Relaxed structures from a DFT study of these cases:
- the reaction O-H* + Hf(OiPr)4 → O-Hf(OiPr)3* + iPrOH (Hf(OiPr)4 = tetraisopropoxohafnium) on amorphous SiO2 with 4.1 OH per nm²
- tetraisopropoxohafnium adsorbed on amorphous SiO2 with 4.1 OH per nm²

They can include metastable forms and reference structures, such as a clean host or a free molecule. Learned potentials proposed many of the starting structures, and made any amorphous part.

A slab (C12H40HfO64Si29), relaxed in r2SCAN+rVV10 with the first 34 atoms held:
146
Lattice="12.0481 0 0 -0.1842 12.0409 0 0 0 32.5" pbc="T T F"
H 6.495 8.504 6
H 1.397 2.37 6.221
H 5.891 4.253 6.189
H 11.44 11.547 6.236
O 0.269 11.59 6.618
O 0.771 2.226 6.933
O 8.161 3.645 7.092
H 10.634 4.226 7.212
Si 6.606 3.958 7.436
Si 6.571 8.685 7.449
Si 0.771 0.764 7.654
O 7.192 10.182 7.744
H 2.94 4.14 7.884
Si 9.444 3.98 8.027
O 5.941 2.668 8.148
O 7.549 7.546 8.092
O 5.076 8.57 8.086
O 2.237 0.405 8.21
O 6.488 5.182 8.481
O 9.145 0.083 8.704
O 11.695 0.874 8.784
O 9.067 5.368 8.81
O 3.884 10.753 8.875
O 9.703 2.679 8.951
Si 7.654 6.183 8.968
Si 7.948 10.878 9
Si 3.326 0.06 9.346
Si 10.2 1.178 9.301
Si 4.285 9.267 9.312
O 8.806 9.659 9.647
O 2.968 8.441 9.835
O 6.863 11.426 10.101
O 5.329 9.28 10.562
O 2.308 11.819 10.685
Si 3.019 4.298 9.328
O 3.041 5.894 9.455
O 4.474 1.161 9.66
Si 5.366 2.512 9.667
O 4.381 3.74 9.991
O 1.801 3.608 10.147
O 7.312 6.417 10.539
Si 2.857 7.018 10.567
O 6.535 2.63 10.797
O 10.348 1.099 10.903
Si 9.204 9.47 11.211
O 1.407 6.772 11.254
O 11.727 3.287 11.545
O 10.694 9.982 11.485
O 4.128 7.04 11.589
Si 1.296 3.318 11.662
O 8.999 7.953 11.708
Si 7.117 11.477 11.713
O 9.043 3.181 11.786
Si 10.456 2.366 11.916
Si 4.951 8.417 11.917
O 7.951 0.862 12.035
Si 7.606 2.434 12.001
Si 7.645 7.099 11.957
Si 1.997 0.29 12.131
O 8.194 10.356 12.092
O 1.946 1.923 12.204
O 0.322 11.792 12.339
O 6.398 8.005 12.502
O 1.704 4.574 12.639
Si 1.179 6.119 12.726
Si 11.426 10.58 12.796
O 5.893 11.282 12.757
O 3.969 9.272 12.866
O 7.909 6.08 13.19
O 11.717 6.138 13.325
O 0.237 9.326 13.35
O 2.741 11.633 13.264
O 10.741 1.838 13.407
O 7.107 2.771 13.504
O 1.96 7.186 13.685
O 10.384 11.23 13.866
Si 3.353 10.3 13.961
Si 1.169 8.461 14.352
Si 5.951 11.271 14.406
Si 10.298 0.693 14.457
H 3.805 4.989 14.635
H 5.358 5.825 14.64
Si 8.285 6.491 14.713
O 9.759 7.152 14.727
O 8.746 0.974 14.781
Si 11.252 6.568 14.845
Si 7.378 1.861 14.851
O 2.276 9.502 14.885
O 7.131 10.282 14.904
O 6.226 0.736 14.963
H 7.226 8.511 14.959
O 4.53 10.732 14.953
C 4.573 5.42 15.281
O 7.281 7.618 15.381
O 0.168 7.759 15.419
H 3.619 7.32 15.526
H 10.857 4.547 15.73
O 8.235 5.201 15.677
O 11.223 0.94 15.766
H 4.997 4.62 15.894
O 11.392 5.331 15.878
H 7.2 10.165 15.908
H 7.578 3.716 15.986
O 7.319 2.786 16.154
C 3.976 6.505 16.163
H 2.039 5.57 16.383
H 11.096 0.366 16.523
H 8.248 5.535 16.646
C 2.829 5.987 17.01
O 4.97 7.049 17.011
H 8.595 11.895 16.987
O 7.194 9.63 17.379
H 6.307 0.059 17.556
H 2.398 6.791 17.608
H 3.187 5.202 17.68
Hf 6.614 7.727 17.69
H 9.581 10.638 17.775
O 8.058 6.351 17.9
C 8.772 11.358 17.922
H 10.042 4.509 18.037
H 10.627 6.962 18.304
C 7.504 10.639 18.35
C 6.325 11.583 18.496
H 9.259 0.044 18.678
H 8.515 3.887 18.696
H 5.43 11.029 18.784
C 9.346 4.57 18.876
C 8.851 5.995 19.042
C 9.985 6.991 19.188
H 6.712 0.297 19.259
H 9.592 8.005 19.304
H 7.681 10.136 19.309
O 6.28 7.933 19.563
H 9.875 4.246 19.774
H 3.739 7.288 19.842
H 8.197 6.056 19.922
H 10.594 6.759 20.064
H 3.891 9.037 20.06
C 4.088 8.066 20.521
C 5.576 7.912 20.784
H 5.756 6.934 21.252
H 5.943 9.982 21.251
H 3.523 8.004 21.452
C 6.118 8.999 21.696
H 7.191 8.873 21.846
H 5.625 8.969 22.669

A slab (C12H40HfO64Si29), relaxed in r2SCAN+rVV10 with the first 34 atoms held:
146
Lattice="12.0481 0 0 -0.1842 12.0409 0 0 0 32.5" pbc="T T F"
H 6.495 8.504 6
H 1.397 2.37 6.221
H 5.891 4.253 6.189
H 11.44 11.547 6.236
O 0.269 11.59 6.618
O 0.771 2.226 6.933
O 8.161 3.645 7.092
H 10.634 4.226 7.212
Si 6.606 3.958 7.436
Si 6.571 8.685 7.449
Si 0.771 0.764 7.654
O 7.192 10.182 7.744
H 2.94 4.14 7.884
Si 9.444 3.98 8.027
O 5.941 2.668 8.148
O 7.549 7.546 8.092
O 5.076 8.57 8.086
O 2.237 0.405 8.21
O 6.488 5.182 8.481
O 9.145 0.083 8.704
O 11.695 0.874 8.784
O 9.067 5.368 8.81
O 3.884 10.753 8.875
O 9.703 2.679 8.951
Si 7.654 6.183 8.968
Si 7.948 10.878 9
Si 3.326 0.06 9.346
Si 10.2 1.178 9.301
Si 4.285 9.267 9.312
O 8.806 9.659 9.647
O 2.968 8.441 9.835
O 6.863 11.426 10.101
O 5.329 9.28 10.562
O 2.308 11.819 10.685
Si 2.999 4.29 9.329
O 2.982 5.884 9.472
O 4.466 1.167 9.659
Si 5.357 2.52 9.668
O 4.37 3.749 9.984
O 1.793 3.564 10.145
O 7.325 6.412 10.541
Si 2.843 7.023 10.577
O 6.499 2.633 10.822
O 10.343 1.091 10.896
Si 9.191 9.48 11.223
O 1.403 6.793 11.295
O 11.706 3.268 11.564
O 4.13 7.032 11.578
O 10.67 9.988 11.551
O 9.016 3.208 11.704
Si 1.27 3.301 11.655
O 8.993 7.966 11.717
Si 7.106 11.51 11.701
Si 10.404 2.361 11.911
Si 4.965 8.4 11.911
O 7.956 0.88 12.024
Si 7.603 2.454 12.001
Si 7.659 7.076 11.971
Si 1.997 0.264 12.139
O 8.169 10.372 12.109
O 1.905 1.904 12.245
O 0.328 11.759 12.348
O 6.406 7.986 12.494
O 1.694 4.557 12.63
O 5.856 11.348 12.717
Si 1.189 6.11 12.755
O 3.989 9.263 12.862
Si 11.436 10.561 12.855
O 7.96 6.062 13.188
O 2.754 11.619 13.273
O 10.575 1.832 13.393
O 11.739 6.118 13.381
O 0.264 9.297 13.374
O 7.166 2.774 13.526
O 1.994 7.15 13.728
Si 3.382 10.283 13.962
O 10.443 11.21 13.972
H 0.486 1.768 14.298
H 7.978 10.348 14.323
Si 1.2 8.434 14.38
Si 5.97 11.3 14.365
H 2.762 2.818 14.532
Si 10.48 0.698 14.622
Si 8.278 6.474 14.742
O 8.842 0.977 14.825
O 9.751 7.182 14.773
O 7.147 10.258 14.809
Si 7.48 1.853 14.863
Si 11.234 6.565 14.883
O 2.315 9.481 14.896
O 4.58 10.722 14.941
O 6.304 0.735 14.96
O 0.138 1.152 14.951
H 7.046 8.346 15.108
H 4.085 3.668 15.331
O 7.157 7.424 15.387
C 3.139 3.148 15.501
H 1.948 4.924 15.536
O 0.195 7.733 15.45
O 8.381 5.133 15.661
H 9.299 4.959 15.943
O 11.134 5.295 15.879
H 7.587 3.717 16.045
H 11.831 4.603 16.04
H 3.345 2.269 16.116
O 7.355 2.774 16.172
C 2.146 4.063 16.192
H 9.042 10.978 16.312
O 10.653 0.411 16.376
O 0.888 3.397 16.387
Hf 0.297 1.613 17.061
H 11.21 10.024 17.055
C 9.621 11.49 17.082
H 4.413 0.29 17.207
H 2.757 10.244 17.328
H 3.59 5.126 17.395
H 8.28 0.915 17.529
C 2.653 4.58 17.525
O 1.796 0.601 17.618
C 10.54 10.503 17.771
C 8.861 0.145 18.035
H 1.92 5.247 17.982
C 4.114 0.525 18.23
H 9.081 3.235 18.171
H 2.833 3.743 18.206
H 10.282 4.544 18.243
H 9.953 9.726 18.264
C 2.466 10.523 18.341
H 4.156 1.607 18.364
H 1.455 10.157 18.526
H 11.138 11.009 18.536
H 7.985 11.45 18.451
C 2.538 12.029 18.508
O 11.451 2.16 18.659
C 9.723 3.816 18.836
H 4.835 0.07 18.912
H 9.412 0.603 18.857
H 3.143 10.034 19.044
H 2.421 0.26 19.529
H 9.086 4.362 19.534
C 10.69 2.911 19.58
H 0.152 4.409 19.889
H 10.118 2.2 20.194
C 11.631 3.69 20.483
H 0.285 3.017 20.977
H 11.072 4.235 21.246

A slab (C12H40HfO64Si29), relaxed in r2SCAN+rVV10 with the first 34 atoms held:
146
Lattice="12.0481 0 0 -0.1842 12.0409 0 0 0 32.5" pbc="T T F"
H 6.495 8.504 6
H 1.397 2.37 6.221
H 5.891 4.253 6.189
H 11.44 11.547 6.236
O 0.269 11.59 6.618
O 0.771 2.226 6.933
O 8.161 3.645 7.092
H 10.634 4.226 7.212
Si 6.606 3.958 7.436
Si 6.571 8.685 7.449
Si 0.771 0.764 7.654
O 7.192 10.182 7.744
H 2.94 4.14 7.884
Si 9.444 3.98 8.027
O 5.941 2.668 8.148
O 7.549 7.546 8.092
O 5.076 8.57 8.086
O 2.237 0.405 8.21
O 6.488 5.182 8.481
O 9.145 0.083 8.704
O 11.695 0.874 8.784
O 9.067 5.368 8.81
O 3.884 10.753 8.875
O 9.703 2.679 8.951
Si 7.654 6.183 8.968
Si 7.948 10.878 9
Si 3.326 0.06 9.346
Si 10.2 1.178 9.301
Si 4.285 9.267 9.312
O 8.806 9.659 9.647
O 2.968 8.441 9.835
O 6.863 11.426 10.101
O 5.329 9.28 10.562
O 2.308 11.819 10.685
Si 3.02 4.296 9.329
O 3.042 5.892 9.456
O 4.474 1.161 9.66
Si 5.367 2.511 9.667
O 4.384 3.74 9.992
O 1.805 3.603 10.15
O 7.308 6.409 10.54
Si 2.855 7.018 10.567
O 6.538 2.624 10.795
O 10.347 1.095 10.902
Si 9.204 9.466 11.211
O 1.404 6.769 11.251
O 11.728 3.282 11.546
O 10.696 9.965 11.492
O 4.126 7.043 11.589
Si 1.296 3.314 11.663
O 8.994 7.947 11.702
Si 7.119 11.478 11.713
O 9.047 3.179 11.78
Si 10.458 2.359 11.918
Si 4.95 8.419 11.917
O 7.955 0.861 12.045
Si 7.611 2.434 11.998
Si 7.64 7.095 11.956
Si 1.993 0.283 12.132
O 8.192 10.353 12.091
O 1.941 1.916 12.21
O 0.32 11.778 12.338
O 6.397 8.006 12.5
O 1.704 4.571 12.639
Si 1.181 6.119 12.726
Si 11.424 10.568 12.803
O 5.892 11.289 12.756
O 3.979 9.275 12.874
O 7.9 6.085 13.199
O 11.723 6.139 13.333
O 2.734 11.625 13.266
O 10.737 1.822 13.404
O 0.234 9.319 13.37
O 7.115 2.783 13.5
O 1.972 7.187 13.676
O 10.375 11.221 13.86
Si 3.355 10.298 13.968
H 4.859 6.361 14.345
Si 1.178 8.451 14.36
Si 5.95 11.286 14.404
Si 10.305 0.674 14.465
H 3.765 4.982 14.497
Si 8.283 6.534 14.709
O 9.747 7.22 14.685
O 8.77 1.02 14.818
Si 11.223 6.584 14.836
Si 7.387 1.882 14.85
O 2.288 9.488 14.893
O 7.124 10.294 14.911
O 6.241 0.752 14.959
C 4.495 5.594 15.03
H 7.203 8.534 14.968
O 4.528 10.755 14.955
H 5.331 4.95 15.318
O 7.256 7.635 15.382
O 0.188 7.724 15.425
O 8.289 5.259 15.708
O 11.243 0.74 15.784
O 11.208 5.315 15.844
H 10.333 4.912 15.925
H 7.143 10.172 15.919
H 7.591 3.751 15.971
H 3.043 6.871 15.961
O 7.31 2.829 16.141
H 11.243 1.552 16.293
C 3.874 6.225 16.264
H 8.186 5.612 16.679
H 2.582 4.575 16.77
O 4.826 7.05 16.907
H 8.405 11.928 17.071
C 3.358 5.183 17.24
O 7.002 9.644 17.38
H 6.073 0.07 17.507
H 4.172 4.526 17.554
Hf 6.445 7.732 17.642
O 7.9 6.363 17.902
H 9.355 10.709 17.932
C 8.515 11.4 18.02
H 2.929 5.662 18.122
H 9.966 4.586 18.167
C 7.239 10.66 18.371
C 6.034 11.579 18.45
H 8.392 3.875 18.592
H 10.394 7.044 18.59
H 5.13 11.006 18.664
H 8.934 0.097 18.79
C 9.165 4.576 18.911
C 8.596 5.97 19.096
H 6.355 0.281 19.238
H 7.365 10.153 19.336
C 9.668 6.998 19.406
O 6.04 7.889 19.503
H 9.225 7.988 19.536
H 3.418 7.736 19.618
H 9.592 4.217 19.849
H 7.859 5.957 19.909
H 3.884 9.357 20.155
H 10.198 6.739 20.325
C 3.871 8.301 20.433
C 5.287 7.816 20.693
H 5.251 6.761 21
H 3.252 8.186 21.326
H 6.014 9.676 21.494
C 5.983 8.621 21.776
H 7.007 8.271 21.914
H 5.453 8.533 22.726

A slab (C12H40HfO64Si29), relaxed in r2SCAN+rVV10 with the first 34 atoms held:
146
Lattice="12.0481 0 0 -0.1842 12.0409 0 0 0 32.5" pbc="T T F"
H 6.495 8.504 6
H 1.397 2.37 6.221
H 5.891 4.253 6.189
H 11.44 11.547 6.236
O 0.269 11.59 6.618
O 0.771 2.226 6.933
O 8.161 3.645 7.092
H 10.634 4.226 7.212
Si 6.606 3.958 7.436
Si 6.571 8.685 7.449
Si 0.771 0.764 7.654
O 7.192 10.182 7.744
H 2.94 4.14 7.884
Si 9.444 3.98 8.027
O 5.941 2.668 8.148
O 7.549 7.546 8.092
O 5.076 8.57 8.086
O 2.237 0.405 8.21
O 6.488 5.182 8.481
O 9.145 0.083 8.704
O 11.695 0.874 8.784
O 9.067 5.368 8.81
O 3.884 10.753 8.875
O 9.703 2.679 8.951
Si 7.654 6.183 8.968
Si 7.948 10.878 9
Si 3.326 0.06 9.346
Si 10.2 1.178 9.301
Si 4.285 9.267 9.312
O 8.806 9.659 9.647
O 2.968 8.441 9.835
O 6.863 11.426 10.101
O 5.329 9.28 10.562
O 2.308 11.819 10.685
Si 3.015 4.288 9.328
O 3.013 5.884 9.457
O 4.473 1.162 9.66
Si 5.367 2.513 9.669
O 4.383 3.742 9.992
O 1.803 3.574 10.139
O 7.321 6.417 10.537
Si 2.851 7.018 10.563
O 6.536 2.619 10.801
O 10.348 1.092 10.903
Si 9.196 9.469 11.214
O 1.398 6.793 11.253
O 10.683 9.99 11.495
O 11.731 3.264 11.56
O 4.132 7.025 11.572
Si 1.298 3.304 11.657
O 8.999 7.956 11.715
Si 7.105 11.487 11.705
O 9.045 3.173 11.789
Si 10.453 2.349 11.931
Si 4.961 8.396 11.909
O 7.959 0.858 12.048
Si 7.608 2.433 12.007
Si 7.657 7.076 11.968
Si 2.008 0.277 12.142
O 8.174 10.354 12.101
O 1.954 1.914 12.223
O 0.333 11.779 12.377
O 6.404 7.988 12.494
O 1.705 4.581 12.608
Si 1.176 6.127 12.718
O 5.861 11.316 12.725
Si 11.41 10.578 12.813
O 3.97 9.252 12.85
O 7.943 6.042 13.171
O 11.719 6.135 13.326
O 2.767 11.617 13.265
O 10.724 1.815 13.42
O 0.206 9.319 13.382
O 7.101 2.769 13.507
O 1.964 7.185 13.683
O 10.33 11.228 13.85
Si 3.368 10.27 13.955
Si 1.164 8.45 14.361
Si 5.949 11.276 14.376
Si 10.292 0.685 14.5
H 8.01 10.397 14.484
H 1.432 3.236 14.718
Si 8.267 6.428 14.73
O 9.726 7.16 14.749
O 8.739 0.999 14.836
H 3.742 4.126 14.812
Si 11.216 6.563 14.835
O 6.214 0.731 14.944
Si 7.355 1.872 14.865
O 2.28 9.49 14.88
O 7.133 10.268 14.865
O 4.569 10.676 14.94
H 3.246 1.607 15.226
H 7.029 8.277 15.153
O 7.14 7.348 15.404
O 0.171 7.722 15.422
H 2.618 5.326 15.462
C 3.042 4.333 15.624
O 8.405 5.067 15.618
C 1.962 3.272 15.676
O 11.213 0.72 15.809
O 11.144 5.27 15.804
H 9.331 4.878 15.859
H 1.722 1.151 16.008
C 2.518 1.898 15.986
H 11.928 4.697 16.032
H 7.533 3.713 16.056
O 7.221 2.79 16.167
H 10.993 1.296 16.579
H 3.601 4.347 16.564
O 0.978 3.649 16.655
H 3.031 1.908 16.951
H 8.857 1.369 17.602
H 0.537 6.955 17.925
O 10.694 2.154 17.995
H 10.09 6.428 18.092
Hf 0.249 3.195 18.415
C 9.452 1.633 18.483
H 8.557 3.586 18.63
H 10.097 11.698 18.714
H 3.197 0.218 18.825
C 0.581 7.028 19.013
H 4.066 1.711 19.216
C 10.162 6.529 19.177
C 9.723 0.386 19.302
C 8.718 2.708 19.257
O 11.811 4.797 19.32
H 1.573 6.719 19.347
H 0.434 8.074 19.29
H 9.932 7.562 19.442
O 1.47 2.168 19.454
C 3.486 0.889 19.636
H 7.744 2.342 19.585
H 9.415 5.879 19.635
C 11.558 6.153 19.64
H 8.6 11.968 19.62
H 9.295 3.006 20.138
H 0.877 11.675 20.128
H 10.306 0.635 20.193
H 4.124 0.337 20.329
C 2.253 1.41 20.353
H 11.612 6.24 20.734
C 1.409 0.288 20.931
H 2.565 2.081 21.165
H 0.539 0.69 21.453
H 1.806 11.734 21.637

A slab (C12H40HfO64Si29), relaxed in r2SCAN+rVV10 with the first 34 atoms held:
146
Lattice="12.0481 0 0 -0.1842 12.0409 0 0 0 32.5" pbc="T T F"
H 6.495 8.504 6
H 1.397 2.37 6.221
H 5.891 4.253 6.189
H 11.44 11.547 6.236
O 0.269 11.59 6.618
O 0.771 2.226 6.933
O 8.161 3.645 7.092
H 10.634 4.226 7.212
Si 6.606 3.958 7.436
Si 6.571 8.685 7.449
Si 0.771 0.764 7.654
O 7.192 10.182 7.744
H 2.94 4.14 7.884
Si 9.444 3.98 8.027
O 5.941 2.668 8.148
O 7.549 7.546 8.092
O 5.076 8.57 8.086
O 2.237 0.405 8.21
O 6.488 5.182 8.481
O 9.145 0.083 8.704
O 11.695 0.874 8.784
O 9.067 5.368 8.81
O 3.884 10.753 8.875
O 9.703 2.679 8.951
Si 7.654 6.183 8.968
Si 7.948 10.878 9
Si 3.326 0.06 9.346
Si 10.2 1.178 9.301
Si 4.285 9.267 9.312
O 8.806 9.659 9.647
O 2.968 8.441 9.835
O 6.863 11.426 10.101
O 5.329 9.28 10.562
O 2.308 11.819 10.685
Si 3.019 4.289 9.324
O 3.001 5.884 9.461
O 4.468 1.165 9.659
Si 5.365 2.513 9.667
O 4.388 3.749 9.989
O 1.81 3.556 10.12
O 7.326 6.414 10.538
Si 2.842 7.019 10.567
O 6.531 2.61 10.799
O 10.354 1.103 10.903
Si 9.193 9.475 11.22
O 1.386 6.794 11.254
O 11.732 3.294 11.526
O 10.669 10.009 11.538
Si 1.301 3.305 11.637
O 4.125 7.024 11.572
O 9.003 7.959 11.713
Si 7.103 11.491 11.705
O 9.035 3.189 11.754
Si 10.451 2.385 11.9
Si 4.962 8.392 11.908
Si 7.609 2.434 12.001
Si 7.663 7.076 11.969
Si 2.003 0.27 12.143
O 7.965 0.859 12.053
O 8.164 10.354 12.103
O 1.935 1.909 12.212
O 0.333 11.769 12.406
O 6.404 7.979 12.49
O 1.73 4.581 12.582
Si 1.183 6.12 12.723
O 5.855 11.319 12.72
O 3.975 9.247 12.854
Si 11.388 10.594 12.865
O 7.964 6.047 13.172
O 2.771 11.61 13.259
O 10.723 1.88 13.397
O 11.745 6.072 13.374
O 7.113 2.779 13.499
O 0.149 9.325 13.463
O 1.958 7.205 13.668
O 10.317 11.284 13.898
Si 3.371 10.265 13.956
Si 1.154 8.444 14.387
Si 5.955 11.274 14.371
Si 10.317 0.768 14.501
H 1.439 3.139 14.526
H 8.031 10.433 14.518
Si 8.284 6.43 14.734
O 9.76 7.127 14.777
O 6.24 0.728 14.928
O 8.773 1.074 14.88
Si 7.353 1.895 14.869
Si 11.241 6.509 14.882
O 2.277 9.492 14.881
O 7.142 10.271 14.858
O 4.573 10.678 14.938
H 3.495 1.847 14.972
H 3.497 4.456 14.981
H 7.068 8.305 15.144
O 7.166 7.373 15.388
C 1.873 3.147 15.528
O 0.205 7.668 15.458
H 2.081 1 15.622
O 8.381 5.064 15.617
H 2.083 5.306 15.617
C 2.701 1.893 15.719
C 2.695 4.406 15.719
O 11.307 0.892 15.764
H 11.752 1.747 15.936
H 9.291 4.888 15.918
O 11.136 5.227 15.866
H 11.812 4.516 16.001
O 7.117 2.823 16.148
H 7.449 3.74 16.056
O 0.746 3.159 16.437
H 3.171 1.882 16.706
H 3.143 4.422 16.716
H 9.383 2.822 17.221
H 2.613 11.486 17.437
H 1.78 6.739 17.794
H 0.102 11.354 17.854
H 9.562 0.548 18.128
C 9.453 2.69 18.308
H 7.922 1.184 18.353
Hf 0.653 2.932 18.434
C 2.795 11.48 18.513
H 11.498 6.256 18.637
H 3.864 0.042 18.72
C 8.966 1.297 18.651
O 10.824 2.818 18.651
H 7.606 3.718 18.712
H 9.034 4.768 18.722
H 3.184 6.392 18.822
C 2.151 6.739 18.822
H 3 10.451 18.815
C 0.319 11.257 18.921
O 1.601 1.353 18.963
C 8.657 3.781 18.998
O 1.399 4.505 19.246
H 2.131 7.766 19.191
H 0.428 10.196 19.156
C 1.589 12.018 19.262
H 11.518 11.65 19.482
H 9.045 1.124 19.727
C 1.282 5.845 19.689
C 11.873 6.275 19.665
H 8.735 3.672 20.082
H 11.759 7.289 20.053
H 11.261 5.602 20.268
H 1.778 11.946 20.341
H 1.653 5.877 20.722

A slab (C12H40HfO64Si29), relaxed in r2SCAN+rVV10 with the first 34 atoms held:
146
Lattice="12.0481 0 0 -0.1842 12.0409 0 0 0 32.5" pbc="T T F"
H 6.495 8.504 6
H 1.397 2.37 6.221
H 5.891 4.253 6.189
H 11.44 11.547 6.236
O 0.269 11.59 6.618
O 0.771 2.226 6.933
O 8.161 3.645 7.092
H 10.634 4.226 7.212
Si 6.606 3.958 7.436
Si 6.571 8.685 7.449
Si 0.771 0.764 7.654
O 7.192 10.182 7.744
H 2.94 4.14 7.884
Si 9.444 3.98 8.027
O 5.941 2.668 8.148
O 7.549 7.546 8.092
O 5.076 8.57 8.086
O 2.237 0.405 8.21
O 6.488 5.182 8.481
O 9.145 0.083 8.704
O 11.695 0.874 8.784
O 9.067 5.368 8.81
O 3.884 10.753 8.875
O 9.703 2.679 8.951
Si 7.654 6.183 8.968
Si 7.948 10.878 9
Si 3.326 0.06 9.346
Si 10.2 1.178 9.301
Si 4.285 9.267 9.312
O 8.806 9.659 9.647
O 2.968 8.441 9.835
O 6.863 11.426 10.101
O 5.329 9.28 10.562
O 2.308 11.819 10.685
Si 3.025 4.299 9.325
O 3.066 5.897 9.427
O 4.473 1.159 9.659
Si 5.367 2.509 9.667
O 4.38 3.734 9.995
O 1.801 3.635 10.16
O 7.331 6.42 10.54
Si 2.877 7.011 10.547
O 6.533 2.617 10.798
O 10.344 1.092 10.905
O 1.42 6.761 11.215
Si 9.194 9.472 11.216
O 11.719 3.267 11.543
O 10.676 10.012 11.492
O 4.142 7.023 11.573
Si 1.284 3.319 11.663
O 9.006 7.959 11.725
Si 7.102 11.485 11.705
O 9.033 3.176 11.781
Si 10.44 2.356 11.923
Si 4.965 8.398 11.911
O 7.955 0.857 12.043
Si 7.599 2.43 12.009
Si 7.662 7.076 11.977
Si 2.004 0.288 12.137
O 8.169 10.352 12.101
O 1.956 1.928 12.204
O 0.319 11.816 12.37
O 6.407 7.989 12.496
O 1.639 4.58 12.661
Si 1.153 6.144 12.686
O 5.856 11.306 12.721
O 3.958 9.251 12.839
Si 11.399 10.612 12.807
O 7.948 6.039 13.177
O 11.659 6.225 13.212
O 2.753 11.622 13.267
O 10.717 1.857 13.428
O 0.216 9.359 13.357
O 7.089 2.762 13.505
O 1.928 7.189 13.669
Si 3.363 10.271 13.948
O 10.318 11.25 13.851
Si 1.151 8.473 14.339
Si 5.948 11.263 14.373
Si 10.289 0.711 14.503
H 8.023 10.431 14.531
Si 11.206 6.607 14.742
O 8.725 0.992 14.814
H 1.482 2.515 14.755
Si 8.236 6.39 14.754
O 9.702 7.126 14.808
O 6.199 0.719 14.933
Si 7.34 1.861 14.864
O 2.275 9.49 14.875
O 7.133 10.261 14.863
O 4.567 10.659 14.933
H 11.632 4.419 15.067
H 7.063 8.293 15.163
H 3.552 3.707 15.331
O 7.127 7.356 15.401
O 0.121 7.76 15.377
H 2.188 4.802 15.586
O 8.35 5.017 15.587
O 11.422 5.207 15.589
O 11.201 0.766 15.811
C 1.716 2.689 15.815
H 3.276 1.205 15.865
C 2.655 3.876 15.929
H 7.474 3.704 16.01
H 11.621 1.611 16.117
O 7.172 2.78 16.158
H 1.674 0.577 16.298
C 2.345 1.432 16.389
H 8.985 4.946 16.376
O 0.464 2.963 16.472
H 2.966 4.012 16.969
H 2.502 7.53 17.015
H 2.58 1.584 17.445
O 9.774 4.663 17.692
Hf 11.756 4.31 17.759
H 3.373 6.282 17.919
C 2.751 7.173 18.016
H 0.306 8.477 17.978
O 0.756 5.856 18.124
H 7.887 5.171 18.271
H 8.172 2.715 18.506
H 3.333 7.947 18.519
H 0.409 0.771 18.669
C 8.792 4.763 18.74
C 1.482 6.87 18.793
C 0.603 8.098 18.957
H 10.742 0.925 19.066
C 8.476 3.391 19.305
O 11.88 3.296 19.371
H 9.494 6.709 19.355
C 11.748 0.904 19.488
H 11.751 7.852 19.523
H 1.14 8.887 19.488
H 9.35 2.982 19.813
C 9.275 5.737 19.799
H 1.752 6.484 19.786
H 2.137 2.108 20.007
H 7.658 3.461 20.025
H 11.824 0.045 20.158
C -0.002 2.193 20.235
H 10.18 5.354 20.28
H 8.515 5.875 20.57
C 1.404 2.215 20.811
H 11.325 2.31 21.057
H 1.594 3.156 21.328
H 1.544 1.393 21.516

A slab (H12O60Si29), relaxed in r2SCAN+rVV10 with the first 34 atoms held:
101
Lattice="12.0481 0 0 -0.1842 12.0409 0 0 0 32.5" pbc="T T F"
H 6.495 8.504 6
H 1.397 2.37 6.221
H 5.891 4.253 6.189
H 11.44 11.547 6.236
O 0.269 11.59 6.618
O 0.771 2.226 6.933
O 8.161 3.645 7.092
H 10.634 4.226 7.212
Si 6.606 3.958 7.436
Si 6.571 8.685 7.449
Si 0.771 0.764 7.654
O 7.192 10.182 7.744
H 2.94 4.14 7.884
Si 9.444 3.98 8.027
O 5.941 2.668 8.148
O 7.549 7.546 8.092
O 5.076 8.57 8.086
O 2.237 0.405 8.21
O 6.488 5.182 8.481
O 9.145 0.083 8.704
O 11.695 0.874 8.784
O 9.067 5.368 8.81
O 3.884 10.753 8.875
O 9.703 2.679 8.951
Si 7.654 6.183 8.968
Si 7.948 10.878 9
Si 3.326 0.06 9.346
Si 10.2 1.178 9.301
Si 4.285 9.267 9.312
O 8.806 9.659 9.647
O 2.968 8.441 9.835
O 6.863 11.426 10.101
O 5.329 9.28 10.562
O 2.308 11.819 10.685
Si 3.013 4.297 9.33
O 3.007 5.893 9.466
O 4.471 1.166 9.661
Si 5.363 2.518 9.667
O 4.385 3.751 9.986
O 1.81 3.587 10.154
O 7.328 6.399 10.545
Si 2.844 7.022 10.578
O 6.53 2.634 10.803
O 10.361 1.095 10.9
Si 9.193 9.472 11.217
O 1.404 6.787 11.288
O 10.686 9.974 11.499
O 11.737 3.28 11.552
O 4.127 7.037 11.584
O 9.058 3.195 11.744
Si 1.305 3.311 11.671
O 8.994 7.957 11.714
Si 7.114 11.501 11.705
Si 10.46 2.367 11.905
Si 4.956 8.407 11.912
O 7.984 0.874 12.006
Si 7.629 2.445 11.981
Si 7.65 7.084 11.967
Si 2.005 0.28 12.139
O 8.176 10.364 12.102
O 1.948 1.912 12.22
O 0.33 11.776 12.352
O 6.404 8.001 12.479
O 1.701 4.57 12.644
O 5.873 11.378 12.741
Si 1.18 6.116 12.756
Si 11.451 10.547 12.801
O 3.988 9.275 12.863
O 7.917 6.092 13.222
O 0.271 9.299 13.343
O 2.751 11.62 13.27
O 10.706 1.827 13.4
O 11.716 6.143 13.355
O 7.184 2.773 13.504
O 1.981 7.158 13.725
O 10.403 11.19 13.879
Si 3.368 10.285 13.966
Si 1.187 8.438 14.376
Si 5.935 11.358 14.393
Si 10.334 0.66 14.452
Si 8.196 6.647 14.734
O 9.711 7.223 14.741
H 8.03 10.669 14.743
O 8.758 0.858 14.764
Si 7.458 1.858 14.842
Si 11.191 6.59 14.849
O 2.299 9.486 14.893
O 7.128 10.367 14.9
O 4.564 10.733 14.94
O 6.233 0.812 14.971
H 7.114 8.643 15.103
O 7.139 7.691 15.319
O 0.154 7.747 15.42
O 11.264 0.768 15.767
O 11.181 5.295 15.821
O 8.118 5.39 15.807
H 7.744 3.748 15.923
O 7.569 2.809 16.121
H 11.337 1.614 16.213
H 10.325 5.071 16.201
H 7.621 5.661 16.587
